Relaxed structures from a DFT study of Fe in place of Ti paired with a vacancy of O at the head-to-tail 90° domain wall on (101) in tetragonal PbTiO3

They can include metastable forms and reference structures, such as a clean host or a free molecule. Learned potentials proposed many of the starting structures, and made any amorphous part.

The defect with the wall at one place (FeO155Pb52Ti51, charge +1, net moment 5 μB), relaxed in r2SCAN+rVV10:
259
Lattice="5.7218 7.7498 0 -5.7218 7.7498 0 2.3966 -0.0001 37.0891" pbc="T T T"
O 1.101 1.939 0.409
O 1.101 5.813 0.41
O 1.101 9.688 0.409
O 1.101 13.563 0.409
O -1.751 5.813 0.467
O 3.971 5.813 0.466
O -1.751 9.688 0.466
O 3.971 9.688 0.466
O -0.295 3.876 1.834
O -0.295 7.75 1.834
O 5.427 7.751 1.834
O -0.295 11.626 1.834
Ti -0.489 1.938 2.078
Ti -0.49 5.813 2.079
Ti -0.489 9.688 2.078
Ti -0.489 13.563 2.077
Pb 2.27 3.876 2.199
Pb -3.452 7.751 2.199
Pb 2.27 7.75 2.199
Pb 2.27 11.625 2.199
O 1.056 1.939 3.264
O -1.805 5.813 3.282
O 1.054 5.813 3.266
O 3.918 5.813 3.281
O -1.804 9.688 3.281
O 1.056 9.688 3.264
O 3.918 9.688 3.281
O 1.055 13.563 3.264
O 2.381 3.876 4.682
O -3.341 7.751 4.682
O 2.381 7.75 4.682
O 2.381 11.625 4.682
Ti -3.595 5.813 4.932
Ti 2.126 5.813 4.934
Ti -3.598 9.689 4.933
Ti 2.124 9.687 4.933
Pb -0.856 3.876 5.033
Pb -0.856 7.751 5.033
Pb 4.866 7.75 5.029
Pb -0.856 11.626 5.029
O 0.823 1.939 6.125
O -2.029 5.813 6.118
O 0.828 5.813 6.131
O 3.693 5.813 6.116
O -2.03 9.688 6.118
O 0.823 9.688 6.125
O 3.692 9.688 6.118
O 0.826 13.563 6.126
O -0.714 3.875 7.545
O -0.714 7.751 7.545
O 5.011 7.751 7.54
O -0.711 11.626 7.54
Ti -0.979 5.813 7.785
Ti 4.746 5.813 7.781
Ti -0.981 9.691 7.779
Ti 4.741 9.686 7.779
Pb 1.759 3.887 7.889
Pb -3.962 7.75 7.882
Pb 1.759 7.74 7.889
Pb 1.76 11.627 7.882
O 0.6 1.94 8.964
O -2.277 5.813 8.981
O 0.595 5.813 8.981
O 3.448 5.813 8.977
O -2.276 9.693 8.981
O 0.6 9.687 8.964
O 3.446 9.684 8.981
O 0.602 13.563 8.968
O 1.905 3.882 10.398
O 1.905 7.744 10.398
O -3.799 7.752 10.392
O 1.922 11.624 10.392
Ti 1.656 1.945 10.616
Ti 1.656 9.682 10.616
Ti 1.665 13.563 10.626
Pb -1.332 3.859 10.716
Ti 1.638 5.813 10.66
Pb 4.38 7.734 10.738
Pb -1.332 7.767 10.716
Pb -1.342 11.642 10.738
O 0.363 1.92 11.825
O -2.473 5.813 11.812
O 3.223 5.813 11.819
O -2.494 9.684 11.818
O 0.363 9.706 11.825
O 3.227 9.692 11.818
O 0.371 13.563 11.832
O 0.323 5.813 11.857
O -1.171 3.886 13.227
O -1.171 7.74 13.227
O 4.554 7.757 13.232
O -1.167 11.619 13.232
Ti -1.328 5.813 13.415
Ti 4.318 5.813 13.512
Pb -4.453 7.839 13.487
Ti -1.433 9.673 13.483
Ti 4.289 9.703 13.483
Pb 1.269 11.537 13.487
Pb 1.356 3.873 13.62
Pb 1.356 7.753 13.62
O 0.157 1.946 14.644
O 0.146 5.813 14.643
O 0.157 9.68 14.644
O -2.73 5.813 14.679
O 2.989 5.813 14.666
O -2.727 9.681 14.682
O 2.994 9.696 14.682
O 0.142 13.563 14.696
Ti 1.666 13.563 15.951
O 1.476 3.872 16.068
O -4.308 7.717 16.102
O 1.476 7.754 16.068
O 1.413 11.659 16.102
Ti 1.234 1.891 16.334
Ti 1.234 9.734 16.334
Ti 1.248 5.813 16.363
Pb -1.618 3.78 16.543
Pb 3.907 3.855 16.5
Pb -1.618 7.846 16.543
Pb 3.907 7.771 16.5
O -0.097 1.965 17.492
O -3.006 5.813 17.506
O -0.099 5.813 17.512
O 2.792 5.813 17.512
O -2.93 9.694 17.496
O -0.097 9.66 17.492
O 2.792 9.681 17.496
O 4.077 3.871 18.924
O -1.67 7.759 18.93
O 4.077 7.755 18.924
O 4.051 11.617 18.93
Ti -1.903 5.813 19.23
Fe 3.741 5.813 19.323
Ti -1.887 9.718 19.257
Ti 3.835 9.658 19.257
Pb 0.862 3.9 19.378
Pb 0.862 7.725 19.378
Pb 6.562 7.756 19.376
Pb 0.84 11.619 19.376
O 5.429 5.813 20.323
O 2.487 1.964 20.419
O -0.4 5.813 20.38
O -0.343 9.697 20.372
O 2.487 9.662 20.419
O 5.378 9.679 20.372
O 2.495 13.563 20.41
O 2.347 5.812 20.522
O 0.948 3.865 21.824
O 0.948 7.761 21.823
O 6.721 7.755 21.766
O 1 11.621 21.766
Ti 0.961 13.563 22.045
Ti 0.985 1.941 22.087
Ti 1.034 5.813 22.068
Ti 0.985 9.684 22.087
Pb 3.838 3.855 22.21
Pb -1.874 7.704 22.2
Pb 3.838 7.771 22.21
Pb 3.848 11.671 22.2
O 2.407 1.949 23.233
O -0.496 5.813 23.24
O 5.248 5.813 23.225
O 2.407 9.677 23.233
O 2.397 13.563 23.204
O 2.389 5.813 23.28
O -0.465 9.718 23.251
O 5.256 9.657 23.251
O 3.878 3.879 24.64
O 3.878 7.747 24.64
O -1.837 7.754 24.639
O 3.884 11.621 24.639
Ti -1.604 5.813 24.909
Ti 4.091 5.813 24.922
Ti -1.623 9.686 24.922
Ti 4.098 9.69 24.922
Pb 1.343 3.875 25.047
Pb 7.069 7.74 25.042
Pb 1.343 7.751 25.047
Pb 1.348 11.635 25.042
O 2.557 1.94 26.091
O -0.295 5.813 26.095
O 2.566 5.813 26.105
O 5.424 5.813 26.085
O -0.305 9.688 26.098
O 2.557 9.686 26.091
O 5.417 9.688 26.098
O 2.556 13.563 26.081
O 1.248 3.875 27.517
O 6.97 7.75 27.507
O 1.248 7.75 27.517
O 1.248 11.626 27.507
Ti 1.5 1.938 27.784
Ti 1.502 5.813 27.79
Ti 1.5 9.688 27.784
Ti 1.503 13.563 27.778
Pb 4.478 3.875 27.904
Pb -1.245 7.75 27.906
Pb 4.478 7.751 27.904
Pb 4.477 11.625 27.906
O 5.661 5.813 28.949
O 2.809 1.936 28.961
O -0.062 5.813 28.955
O 2.809 5.813 28.97
O -0.062 9.69 28.953
O 2.809 9.69 28.961
O 5.66 9.686 28.953
O 2.81 13.563 28.957
O 4.36 3.875 30.38
O -1.361 7.75 30.38
O 4.36 7.751 30.38
O 4.361 11.625 30.38
Ti -1.105 5.813 30.647
Ti 4.616 5.813 30.643
Ti -1.106 9.688 30.646
Ti 4.616 9.688 30.646
Pb 1.875 3.875 30.762
Pb 1.875 7.751 30.762
Pb 7.596 7.75 30.761
Pb 1.874 11.626 30.761
O 3.05 1.938 31.817
O 0.204 5.813 31.825
O 3.051 5.813 31.819
O 5.926 5.813 31.822
O 0.204 9.688 31.824
O 3.05 9.688 31.817
O 5.926 9.687 31.824
O 3.049 13.563 31.816
O 1.746 3.875 33.244
O 1.746 7.751 33.244
O 7.467 7.75 33.243
O 1.745 11.626 33.243
Ti 1.99 1.938 33.504
Ti 1.991 5.813 33.504
Ti 1.99 9.688 33.504
Ti 1.99 13.563 33.503
Pb 4.978 3.876 33.611
Pb -0.744 7.751 33.611
Pb 4.978 7.75 33.611
Pb 4.978 11.625 33.611
O 3.303 1.938 34.691
O 0.427 5.813 34.673
O 3.303 5.813 34.691
O 6.148 5.813 34.672
O 0.427 9.688 34.673
O 3.303 9.688 34.691
O 6.148 9.688 34.673
O 3.303 13.563 34.69
O 4.826 3.876 36.084
O -0.895 7.751 36.084
O 4.826 7.75 36.084
O 4.827 11.625 36.084
Pb 2.268 3.876 36.433
Ti -0.712 5.813 36.356
Ti 5.009 5.813 36.356
Pb 2.268 7.75 36.433
Pb 7.99 7.751 36.433
Ti -0.713 9.688 36.356
Ti 5.009 9.688 36.356
Pb 2.269 11.626 36.433

The defect with the wall at one place (FeO155Pb52Ti51, charge +1, net moment 5 μB), relaxed in r2SCAN+rVV10:
259
Lattice="5.7218 7.7498 0 -5.7218 7.7498 0 2.1353 -0.0001 37.0891" pbc="T T T"
O 1.094 1.939 0.408
O 1.095 5.813 0.409
O 1.094 9.688 0.408
O 1.094 13.563 0.408
O -1.758 5.813 0.466
O 3.964 5.813 0.465
O -1.758 9.688 0.465
O 3.964 9.688 0.465
O -0.302 3.876 1.833
O -0.302 7.751 1.833
O 5.42 7.751 1.833
O -0.302 11.626 1.833
Ti -0.497 1.939 2.075
Ti -0.497 5.813 2.076
Ti -0.497 9.688 2.075
Ti -0.496 13.563 2.075
Pb 2.262 3.876 2.195
Pb -3.459 7.751 2.195
Pb 2.262 7.751 2.195
Pb 2.263 11.625 2.195
O 1.048 1.939 3.262
O -1.812 5.813 3.28
O 1.047 5.813 3.264
O 3.911 5.813 3.279
O -1.811 9.688 3.28
O 1.048 9.688 3.262
O 3.911 9.688 3.28
O 1.048 13.563 3.263
O 2.373 3.876 4.68
O -3.349 7.751 4.681
O 2.373 7.75 4.68
O 2.373 11.625 4.681
Ti -3.604 5.813 4.929
Ti 2.117 5.813 4.931
Ti -3.607 9.689 4.93
Ti 2.115 9.688 4.93
Pb -0.865 3.876 5.029
Pb -0.865 7.751 5.029
Pb 4.857 7.75 5.025
Pb -0.865 11.626 5.025
O 0.815 1.939 6.122
O -2.038 5.813 6.116
O 0.819 5.813 6.129
O 3.685 5.813 6.114
O -2.039 9.688 6.115
O 0.814 9.688 6.122
O 3.683 9.688 6.115
O 0.818 13.563 6.124
O -0.723 3.876 7.543
O -0.723 7.751 7.543
O 5.002 7.751 7.538
O -0.72 11.626 7.538
Ti -0.988 5.813 7.781
Ti 4.736 5.813 7.778
Ti -0.99 9.691 7.776
Ti 4.731 9.686 7.776
Pb 1.749 3.887 7.884
Pb -3.972 7.75 7.877
Pb 1.749 7.74 7.884
Pb 1.75 11.627 7.877
O 0.591 1.939 8.962
O -2.286 5.813 8.978
O 0.586 5.813 8.978
O 3.438 5.813 8.974
O -2.286 9.692 8.978
O 0.591 9.687 8.962
O 3.436 9.684 8.978
O 0.593 13.563 8.966
O 1.897 3.882 10.395
O 1.897 7.744 10.395
O -3.807 7.752 10.389
O 1.914 11.624 10.39
Ti 1.647 1.945 10.611
Ti 1.647 9.681 10.611
Ti 1.656 13.563 10.621
Pb -1.341 3.859 10.711
Ti 1.63 5.813 10.655
Pb 4.371 7.734 10.732
Pb -1.341 7.767 10.711
Pb -1.351 11.642 10.732
O 0.356 1.92 11.822
O -2.481 5.813 11.807
O 3.216 5.813 11.815
O -2.502 9.684 11.814
O 0.356 9.706 11.822
O 3.22 9.692 11.814
O 0.363 13.563 11.83
O 0.315 5.813 11.854
O -1.179 3.886 13.223
O -1.179 7.74 13.223
O 4.547 7.757 13.227
O -1.175 11.619 13.227
Ti -1.337 5.813 13.408
Ti 4.31 5.813 13.506
Pb -4.461 7.841 13.479
Ti -1.441 9.673 13.477
Ti 4.281 9.702 13.477
Pb 1.261 11.535 13.479
Pb 1.348 3.873 13.615
Pb 1.348 7.753 13.616
O 0.147 1.946 14.641
O 0.137 5.813 14.639
O 0.147 9.68 14.641
O -2.739 5.813 14.673
O 2.981 5.813 14.66
O -2.737 9.68 14.676
O 2.985 9.696 14.676
O 0.133 13.563 14.694
Ti 1.657 13.563 15.943
O 1.468 3.871 16.064
O -4.316 7.716 16.099
O 1.468 7.755 16.064
O 1.406 11.66 16.099
Ti 1.224 1.889 16.328
Ti 1.224 9.736 16.328
Ti 1.238 5.813 16.358
Pb -1.621 3.782 16.536
Pb -1.621 7.844 16.536
Pb 3.898 7.768 16.496
Pb -1.823 11.607 16.496
O -0.101 1.962 17.491
O -3.01 5.813 17.5
O -0.105 5.813 17.509
O 2.782 5.813 17.504
O -2.934 9.692 17.486
O -0.101 9.663 17.491
O 2.788 9.683 17.486
O -1.675 3.869 18.925
O -1.675 7.756 18.925
O 4.063 7.753 18.924
O -1.658 11.622 18.924
Ti -1.93 5.813 19.216
Ti -1.912 9.715 19.241
Ti 3.809 9.66 19.241
Fe 3.7 5.813 19.323
Pb 0.838 3.904 19.387
Pb 0.838 7.721 19.387
Pb 6.528 7.761 19.387
Pb 0.806 11.614 19.388
O 2.469 1.951 20.389
O -0.413 5.813 20.392
O 5.389 5.813 20.354
O -0.363 9.697 20.383
O 2.469 9.674 20.389
O 5.359 9.678 20.383
O 2.477 13.563 20.386
O 2.321 5.813 20.525
O 0.898 3.861 21.831
O 0.898 7.765 21.831
O 6.662 7.752 21.78
O 0.94 11.623 21.78
Ti 0.755 1.937 22.115
Ti 0.788 5.813 22.089
Ti 0.755 9.688 22.115
Ti 0.735 13.563 22.07
Pb 3.498 3.879 22.196
Pb -2.203 7.722 22.194
Pb 3.498 7.746 22.195
Pb 3.519 11.654 22.194
O 2.261 1.937 23.229
O 2.261 9.688 23.229
O 2.258 13.563 23.206
O -0.625 5.813 23.272
O 2.241 5.813 23.273
O 5.096 5.813 23.258
O -0.613 9.71 23.288
O 5.108 9.665 23.288
O -2.054 7.752 24.648
O 3.668 11.624 24.648
O 3.658 3.878 24.652
O 3.658 7.748 24.652
Ti -1.865 5.813 24.909
Ti 3.834 5.813 24.925
Ti -1.882 9.689 24.923
Ti 3.84 9.687 24.923
Pb 1.069 3.879 25.058
Pb 1.069 7.747 25.058
Pb 6.8 7.742 25.056
Pb 1.078 11.635 25.056
O 2.31 1.937 26.095
O -0.542 5.813 26.099
O 2.318 5.813 26.109
O 5.178 5.813 26.094
O -0.553 9.689 26.106
O 2.31 9.689 26.095
O 5.169 9.687 26.106
O 2.314 13.563 26.088
O 0.993 3.875 27.515
O 6.715 7.75 27.509
O 0.993 7.751 27.515
O 0.993 11.626 27.509
Ti 1.239 1.938 27.785
Ti 1.24 5.813 27.792
Ti 1.239 9.688 27.785
Ti 1.241 13.563 27.781
Pb 4.216 3.875 27.899
Pb -1.508 7.751 27.9
Pb 4.216 7.751 27.899
Pb 4.214 11.625 27.9
O 2.55 1.937 28.962
O -0.32 5.813 28.956
O 2.549 5.813 28.971
O 5.404 5.813 28.953
O -0.319 9.69 28.956
O 2.55 9.69 28.961
O 5.403 9.686 28.956
O 2.55 13.563 28.96
O 4.098 3.876 30.381
O -1.623 7.751 30.381
O 4.098 7.751 30.381
O 4.098 11.625 30.381
Ti -1.368 5.813 30.645
Ti 4.354 5.813 30.643
Ti -1.368 9.688 30.645
Ti 4.354 9.688 30.645
Pb 1.613 3.876 30.762
Pb 1.613 7.751 30.762
Pb 7.334 7.75 30.761
Pb 1.612 11.626 30.761
O 2.786 1.938 31.818
O -0.059 5.813 31.825
O 2.787 5.813 31.82
O 5.662 5.813 31.823
O -0.06 9.688 31.826
O 2.786 9.688 31.818
O 5.662 9.688 31.826
O 2.786 13.563 31.817
O 1.481 3.876 33.245
O 1.481 7.751 33.244
O 7.202 7.75 33.243
O 1.48 11.626 33.243
Ti 1.726 1.938 33.502
Ti 1.726 5.813 33.503
Ti 1.726 9.688 33.502
Ti 1.725 13.563 33.502
Pb 4.714 3.876 33.608
Pb -1.008 7.751 33.609
Pb 4.714 7.75 33.608
Pb 4.714 11.626 33.609
O 3.038 1.938 34.691
O 0.161 5.813 34.673
O 3.038 5.813 34.692
O 5.883 5.813 34.672
O 0.161 9.688 34.673
O 3.038 9.688 34.691
O 5.883 9.688 34.673
O 3.037 13.563 34.69
O 4.559 3.876 36.084
O -1.163 7.751 36.084
O 4.559 7.751 36.084
O 4.559 11.626 36.084
Pb 2.003 3.876 36.43
Ti -0.98 5.813 36.354
Ti 4.742 5.813 36.354
Pb 2.003 7.751 36.43
Pb 7.725 7.751 36.43
Ti -0.98 9.688 36.354
Ti 4.742 9.688 36.354
Pb 2.003 11.626 36.43

The defect with the wall at one place (FeO155Pb52Ti51, charge +1, net moment 5 μB), relaxed in r2SCAN+rVV10:
259
Lattice="5.7218 7.7498 0 -5.7218 7.7498 0 2.6089 -0.0001 37.0891" pbc="T T T"
O 1.307 1.938 0.412
O 1.308 5.813 0.413
O 1.307 9.688 0.412
O 1.307 13.563 0.412
O -1.545 5.813 0.47
O 4.177 5.813 0.469
O -1.545 9.688 0.47
O 4.176 9.688 0.47
O -0.091 3.876 1.837
O -0.091 7.75 1.837
O 5.631 7.751 1.837
O -0.091 11.626 1.837
Ti -0.285 1.939 2.079
Ti -0.285 5.813 2.08
Ti -0.285 9.688 2.079
Ti -0.284 13.563 2.079
Pb 2.475 3.876 2.199
Pb -3.246 7.751 2.2
Pb 2.475 7.751 2.199
Pb 2.475 11.626 2.2
O 1.26 1.938 3.266
O -1.601 5.813 3.284
O 1.258 5.813 3.268
O 4.122 5.813 3.283
O -1.6 9.688 3.284
O 1.259 9.688 3.266
O 4.122 9.688 3.283
O 1.259 13.563 3.266
O 2.582 3.876 4.684
O -3.14 7.751 4.684
O 2.582 7.75 4.684
O 2.582 11.625 4.684
Ti -3.396 5.813 4.934
Ti 2.325 5.813 4.934
Ti -3.398 9.689 4.934
Ti 2.323 9.688 4.934
Pb -0.657 3.876 5.032
Pb -0.656 7.751 5.032
Pb 5.066 7.75 5.029
Pb -0.656 11.626 5.029
O 1.023 1.939 6.126
O -1.829 5.813 6.12
O 1.027 5.813 6.132
O 3.893 5.813 6.118
O -1.831 9.688 6.119
O 1.023 9.688 6.126
O 3.891 9.688 6.119
O 1.026 13.563 6.128
O -0.516 3.876 7.546
O -0.517 7.751 7.546
O 5.208 7.751 7.542
O -0.514 11.626 7.542
Ti -0.785 1.936 7.78
Ti -0.782 5.813 7.785
Ti -0.785 9.691 7.78
Ti -0.781 13.563 7.782
Pb 1.955 3.887 7.887
Pb -3.767 7.749 7.881
Pb 1.955 7.74 7.887
Pb 1.955 11.627 7.881
O 0.796 1.939 8.965
O -2.08 5.813 8.981
O 0.792 5.813 8.981
O 3.643 5.813 8.977
O -2.081 9.692 8.981
O 0.796 9.687 8.966
O 3.641 9.685 8.981
O 0.798 13.563 8.97
O 2.102 3.882 10.398
O 2.102 7.745 10.398
O -3.604 7.752 10.393
O 2.118 11.625 10.394
Ti 1.851 1.945 10.615
Ti 1.851 9.682 10.615
Ti 1.86 13.563 10.626
Pb -1.137 3.86 10.713
Ti 1.835 5.813 10.658
Pb 4.575 7.734 10.736
Pb -1.137 7.767 10.713
Pb -1.147 11.642 10.735
O 0.56 1.921 11.826
O -2.277 5.813 11.811
O 3.421 5.813 11.816
O -2.298 9.683 11.817
O 0.56 9.705 11.826
O 3.424 9.693 11.817
O 0.566 13.563 11.834
O 0.52 5.813 11.857
O -0.975 3.887 13.225
O -0.975 7.739 13.226
O 4.748 7.758 13.231
O -0.973 11.618 13.231
Ti -1.131 5.813 13.412
Ti 4.515 5.813 13.51
Pb -4.259 7.839 13.486
Ti -1.236 9.672 13.48
Ti 4.485 9.704 13.48
Pb 1.463 11.538 13.485
Pb 1.552 3.872 13.616
Pb 1.552 7.755 13.616
O 0.351 1.947 14.644
O 0.343 5.813 14.644
O 0.351 9.68 14.644
O -2.534 5.813 14.677
O 3.182 5.813 14.661
O -2.534 9.678 14.678
O 3.187 9.699 14.678
O 0.335 13.563 14.695
Ti 1.868 13.563 15.952
O 1.675 3.872 16.067
O -4.12 7.716 16.104
O 1.675 7.754 16.067
O 1.601 11.661 16.105
Ti 1.437 1.891 16.333
Ti 1.437 9.736 16.333
Ti 1.454 5.813 16.357
Pb -1.412 3.781 16.535
Pb -1.412 7.844 16.535
Pb 4.112 7.778 16.482
Pb -1.609 11.598 16.482
O 0.103 1.973 17.494
O -2.806 5.813 17.504
O 0.108 5.813 17.514
O 3.004 5.813 17.5
O -2.729 9.689 17.489
O 0.102 9.653 17.494
O 2.993 9.687 17.489
O -1.455 3.871 18.919
O -1.455 7.755 18.919
O 4.297 7.763 18.901
O -1.425 11.613 18.901
Ti -1.655 5.813 19.226
Ti -1.639 9.718 19.248
Ti 4.083 9.657 19.248
Fe 3.994 5.813 19.293
Pb 1.117 3.897 19.362
Pb 1.116 7.729 19.362
Pb 6.816 7.747 19.358
Pb 1.094 11.628 19.358
O 5.66 5.813 20.273
O 2.712 1.965 20.418
O -0.174 5.813 20.366
O -0.124 9.69 20.356
O 2.712 9.661 20.418
O 5.597 9.685 20.355
O 2.721 13.563 20.411
O 2.59 5.813 20.49
O 1.216 3.867 21.82
O 1.216 7.759 21.82
O 6.978 7.754 21.76
O 1.256 11.621 21.76
Ti 1.408 13.562 22.039
Ti 1.417 1.944 22.07
Ti 1.447 5.813 22.068
Ti 1.417 9.681 22.07
Pb 4.372 3.87 22.204
Pb -1.347 7.727 22.2
Pb 4.372 7.755 22.204
Pb 4.375 11.648 22.2
O 2.749 1.945 23.247
O -0.143 5.813 23.234
O 5.603 5.813 23.206
O -0.115 9.714 23.231
O 2.749 9.68 23.247
O 5.607 9.662 23.231
O 2.735 13.563 23.229
O 2.746 5.813 23.284
O 4.288 3.879 24.643
O 4.288 7.746 24.643
O -1.429 7.755 24.65
O 4.293 11.621 24.65
Ti -1.179 5.813 24.925
Ti 4.524 5.813 24.925
Ti -1.189 9.687 24.928
Ti 4.532 9.688 24.928
Pb 1.786 3.875 25.049
Pb -3.935 7.745 25.046
Pb 1.786 7.75 25.049
Pb 1.787 11.63 25.046
O 2.981 1.942 26.099
O 0.13 5.813 26.102
O 2.988 5.813 26.109
O 5.849 5.813 26.087
O 0.124 9.69 26.1
O 2.981 9.683 26.098
O 5.846 9.685 26.1
O 2.978 13.562 26.092
O 1.676 3.875 27.527
O 7.399 7.75 27.519
O 1.676 7.75 27.527
O 1.677 11.625 27.519
Ti 1.933 1.938 27.79
Ti 1.933 5.813 27.795
Ti 1.932 9.688 27.79
Ti 1.934 13.563 27.787
Pb -0.812 3.875 27.913
Pb -0.812 7.75 27.913
Pb 4.91 7.75 27.91
Pb -0.812 11.625 27.91
O 3.239 1.937 28.97
O 0.366 5.813 28.961
O 3.238 5.813 28.976
O 6.088 5.813 28.956
O 0.366 9.69 28.959
O 3.239 9.689 28.97
O 6.088 9.686 28.959
O 3.239 13.563 28.967
O 4.788 3.875 30.387
O -0.933 7.75 30.387
O 4.788 7.75 30.387
O 4.789 11.625 30.387
Ti 5.043 5.813 30.649
Ti -0.677 5.813 30.652
Ti -0.678 9.688 30.651
Ti 5.044 9.688 30.651
Pb 2.303 3.875 30.766
Pb -3.419 7.75 30.766
Pb 2.303 7.75 30.766
Pb 2.302 11.625 30.766
O 3.477 1.938 31.824
O 0.632 5.813 31.831
O 3.478 5.813 31.825
O 6.353 5.813 31.828
O 0.632 9.688 31.83
O 3.477 9.688 31.824
O 6.354 9.687 31.83
O 3.477 13.563 31.823
O 2.17 3.875 33.25
O 2.17 7.75 33.25
O 7.892 7.75 33.249
O 2.17 11.625 33.249
Ti 2.415 1.938 33.507
Ti 2.415 5.813 33.508
Ti 2.415 9.688 33.507
Ti 2.415 13.563 33.507
Pb -0.318 3.875 33.614
Pb -0.318 7.751 33.614
Pb 5.403 7.75 33.614
Pb -0.319 11.626 33.614
O 3.726 1.938 34.696
O 0.849 5.813 34.678
O 3.726 5.813 34.697
O 6.571 5.813 34.677
O 0.849 9.688 34.678
O 3.726 9.688 34.696
O 6.571 9.687 34.678
O 3.726 13.563 34.696
O 5.246 3.876 36.088
O -0.476 7.75 36.088
O 5.246 7.75 36.088
O 5.246 11.625 36.088
Pb 2.69 3.876 36.435
Ti -0.293 5.813 36.358
Ti 5.428 5.813 36.358
Pb -3.032 7.751 36.435
Pb 2.69 7.751 36.435
Ti -0.293 9.688 36.358
Ti 5.429 9.688 36.358
Pb 2.69 11.626 36.435
